Relaxed crystal structures

Ta36C17 (P-3m1), no spin, relaxed in r2SCAN:
{"group": "P-3m1", "cell": {"a": 9.313, "c": 9.892}, "sites": [["C", "6g", 0.3326, 0, 0], ["C", "2d", "1/3", "2/3", -0.0009], ["C", "1b", 0, 0, 0.5], ["C", "6h", 0.3332, 0, 0.5], ["C", "2d", "1/3", "2/3", 0.5005], ["Ta", "6i", 0.1126, 0.8874, 0.1288], ["Ta", "6i", 0.4445, 0.5555, 0.1259], ["Ta", "6i", 0.7787, 0.2213, 0.1264], ["Ta", "6i", 0.111, 0.889, 0.6266], ["Ta", "6i", 0.4445, 0.5555, 0.6269], ["Ta", "6i", 0.7776, 0.2224, 0.6278]]}

TaNbC (P21/m), relaxed in r2SCAN:
{"group": "P2_1/m", "cell": {"a": 5.408, "b": 3.123, "c": 4.962, "beta": 89.95}, "sites": [["C", "2e", 0.2467, 0.25, 0.0014], ["Nb", "2e", 0.5834, 0.25, 0.2504], ["Ta", "2e", 0.9174, 0.25, 0.7469]]}
